Relaxed structures from a DFT study of a free-standing (011) film of 6 cation layers cut from polar orthorhombic (Pca21) Hf0.5Zr0.5O2; polar axis c, Hf and Zr in alternate planes, with 1 × (F⁻ added on the positive face and O replaced by F on the negative face) per 37 Å² cell

They can include metastable forms, forms that only their symmetry keeps from distorting, and reference structures, such as a clean host or a free molecule. Many lattices were held, and may come from another functional. Learned potentials proposed many of the starting structures, and made any amorphous part.

A film (2 F, 6 Hf, 23 O and 6 Zr atoms), relaxed in r2SCAN+rVV10:
37
Lattice="5.2481 0 0 0.0182 7.1418 0 0 0 25.4" pbc="T T F"
F 2.683 4.926 6.988
O 3.831 7.093 8.701
O 1.271 0.029 8.781
Zr 2.497 5.487 8.803
O 4.273 2.652 9.229
O 1.698 3.471 9.178
Hf 2.581 1.603 9.282
Zr 5.104 7.016 10.319
O 3.903 5.159 10.368
Hf 0.146 3.579 10.546
O 1.286 5.481 10.69
O 0.954 1.605 10.949
O 3.379 0.902 11.023
O 3.972 3.355 12.205
Hf 2.805 5.253 12.281
O 1.339 3.662 12.487
Zr 2.427 1.82 12.56
O 4.599 6.27 12.577
O 1.922 6.905 13.09
O 3.872 1.529 14.035
Zr 5.044 3.502 14.066
Hf 0.185 7.033 14.217
O 1.209 1.842 14.343
O 3.253 4.61 14.335
O 0.664 5.106 14.927
Hf 2.781 1.591 15.846
O 4.045 6.923 15.84
O 1.401 0.032 16.126
O 4.47 2.843 16.066
Zr 2.541 5.281 16.211
O 1.904 3.268 16.609
Zr 5.181 6.944 17.613
Hf 0.192 3.485 17.652
O 3.98 5.062 17.689
F 3.19 0.926 17.809
O 1.19 5.353 17.941
O 0.322 1.638 18.412

A film (2 F, 6 Hf, 23 O and 6 Zr atoms), relaxed in r2SCAN+rVV10:
37
Lattice="5.2481 0 0 0.0182 7.1418 0 0 0 26.6" pbc="T T F"
F 2.571 4.981 6.986
O 3.773 7.127 8.715
O 1.216 0.084 8.789
Zr 2.438 5.537 8.806
O 1.669 3.508 9.198
Hf 2.53 1.635 9.324
O 4.248 2.637 9.266
Zr 5.052 7.07 10.33
O 3.864 5.187 10.368
Hf 0.109 3.614 10.558
O 1.232 5.533 10.683
O 0.922 1.64 10.979
O 3.316 0.903 11.067
O 3.925 3.344 12.196
Hf 2.751 5.307 12.252
O 1.279 3.708 12.474
Zr 2.367 1.856 12.615
O 4.563 6.311 12.608
O 1.871 6.945 13.1
Zr 4.957 3.536 14.046
O 3.824 1.558 14.167
O 3.141 4.642 14.198
Hf 0.173 7.059 14.239
O 1.104 1.872 14.33
O 0.658 5.118 14.941
O 3.891 6.724 15.813
Hf 2.839 1.53 16.004
O 4.048 3.325 16.031
Zr 2.479 4.924 16.168
O 1.329 0.103 16.266
O 1.591 2.99 16.737
Zr 5.01 6.696 17.498
O 4.133 1.416 17.683
Hf 5.154 3.471 17.809
O 1.08 5.178 17.829
O 3.799 5.091 17.87
F 0.188 2.88 19.614
